Relaxed structures: Fm-3m LaBi(100) on P21/c Ag2SiS3(001)

2 cells of LaBi(100) on 1 of Ag2SiS3(001), with [010] along [100]; the film is strained by −0.3% and −0.6% in the plane and +0.3% along its normal. The learned potential PET-MAD placed the film on the substrate, for up to three pairs of terminations. DFT then relaxed up to 6 Å on each side of the interface, with the rest of the substrate held and the rest of the film rigid, and the same atoms of each slab alone.

The interface (16 Ag, 8 Bi, 8 La, 24 S and 8 Si atoms), relaxed in r2SCAN+rVV10:
64
Lattice="6.5875 0 0 0 6.6115 0 0 0 48" pbc="T T F"
Ag 1.052 6.537 6.995
S 6.018 1.668 7.072
S 2.569 4.672 7.215
Ag 0.326 3.821 8.003
S 3.085 1.165 8.777
Si 5.247 1.034 8.912
Si 3.2 5.605 8.982
S 5.347 5.491 9.225
Ag 1.731 2.574 10.367
S 5.893 2.005 10.662
S 2.252 4.991 10.756
Ag 0.806 0.223 11.885
Ag 4.195 3.529 11.854
S 2.739 1.676 12.982
S 5.68 5.317 13.033
Ag 3.27 5.88 13.513
S 6.185 2.176 14.474
Si 1.756 2.28 14.733
Si 6.295 4.332 14.771
S 1.866 4.436 15.03
Ag 4.781 0.731 15.99
S 2.371 1.294 16.47
S 5.312 4.935 16.522
Ag 3.855 3.083 17.649
Ag 0.658 6.388 17.618
S 5.789 1.629 18.746
S 2.142 4.6 18.798
Ag 6.32 4.037 19.277
S 2.647 1.13 20.238
Si 4.806 1.026 20.497
Si 2.757 5.585 20.535
S 4.916 5.482 20.794
Ag 1.243 2.574 21.755
S 5.421 2.011 22.235
S 1.774 4.982 22.286
Ag 0.318 0.223 23.414
Ag 3.708 3.529 23.383
S 2.214 1.702 24.519
S 5.246 5.273 24.538
Ag 2.874 5.943 24.962
S 5.722 2.24 26.228
Si 1.311 2.331 26.305
Si 5.868 4.414 26.339
S 1.457 4.505 26.493
S 2.055 1.345 27.996
S 4.95 5.232 28.026
Ag 4.645 1.246 28.371
Ag 2.976 3.792 28.709
La 1.946 1.618 30.985
Bi 1.923 4.922 31.046
La 5.231 4.96 30.975
Bi 5.251 1.663 31.068
Bi 1.944 1.571 34.325
La 5.242 1.587 34.337
La 1.965 4.878 34.337
Bi 5.26 4.896 34.325
Bi 5.249 1.573 37.617
Bi 1.955 4.879 37.617
La 1.956 1.573 37.67
La 5.25 4.879 37.67
La 5.25 1.578 40.828
La 1.956 4.884 40.828
Bi 1.958 1.578 40.964
Bi 5.251 4.884 40.964

The strained slab of Fm-3m LaBi(100) alone (8 Bi and 8 La atoms), relaxed in r2SCAN+rVV10:
16
Lattice="6.5875 0 0 0 6.6115 0 0 0 23.04" pbc="T T F"
Bi 5.255 1.585 6.504
Bi 1.962 4.89 6.503
La 1.962 1.584 6.661
La 5.255 4.89 6.661
Bi 1.961 1.581 9.9
La 5.255 1.58 9.863
La 1.961 4.886 9.862
Bi 5.255 4.886 9.9
La 1.961 1.572 13.217
Bi 5.254 1.572 13.164
Bi 1.96 4.878 13.164
La 5.255 4.878 13.217
La 5.255 1.577 16.375
La 1.961 4.882 16.375
Bi 1.962 1.577 16.511
Bi 5.256 4.883 16.511

The interface (16 Ag, 8 Bi, 8 La, 24 S and 8 Si atoms), relaxed in r2SCAN+rVV10:
64
Lattice="6.5875 0 0 0 6.6115 0 0 0 48" pbc="T T F"
Ag 4.303 3.221 6.99
S 6.163 1.689 7.15
S 2.569 4.848 7.124
Ag 0.416 3.919 7.991
S 3.099 1.187 8.781
Si 5.276 1.073 8.948
Si 3.235 5.642 8.943
S 5.388 5.536 9.217
Ag 1.721 2.577 10.365
S 5.896 2.011 10.719
S 2.267 4.996 10.699
Ag 0.806 0.223 11.888
Ag 4.195 3.529 11.857
S 2.739 1.676 12.984
S 5.68 5.317 13.036
Ag 3.27 5.88 13.516
S 6.185 2.176 14.476
Si 1.756 2.28 14.736
Si 6.295 4.332 14.773
S 1.866 4.436 15.032
Ag 4.781 0.731 15.993
S 2.371 1.294 16.473
S 5.312 4.935 16.525
Ag 0.658 6.388 17.621
Ag 3.855 3.083 17.652
S 5.789 1.629 18.748
S 2.142 4.6 18.8
Ag 6.32 4.037 19.28
S 2.647 1.13 20.241
Si 4.806 1.026 20.5
Si 2.757 5.585 20.538
S 4.916 5.482 20.797
Ag 1.243 2.574 21.757
S 5.421 2.011 22.237
S 1.774 4.982 22.289
Ag 0.318 0.223 23.416
Ag 3.708 3.529 23.385
S 2.22 1.722 24.528
S 5.228 5.271 24.535
Ag 2.858 5.957 24.962
S 5.756 2.21 26.231
Si 1.339 2.355 26.326
Si 5.847 4.39 26.324
S 1.437 4.528 26.498
S 2.165 1.421 28.002
S 4.873 5.127 28.025
Ag 4.788 1.108 28.376
Ag 0.734 6.064 28.71
La 1.891 1.724 30.966
La 5.152 5.041 30.998
Bi 5.192 1.747 31.067
Bi 1.856 5.016 31.05
La 5.118 1.736 34.339
Bi 1.827 1.754 34.321
Bi 5.102 5.037 34.332
La 1.809 5.059 34.341
Bi 5.102 1.744 37.619
Bi 1.809 5.049 37.619
La 1.81 1.744 37.672
La 5.104 5.05 37.672
La 5.103 1.749 40.83
La 1.81 5.054 40.83
Bi 1.811 1.749 40.966
Bi 5.105 5.054 40.966
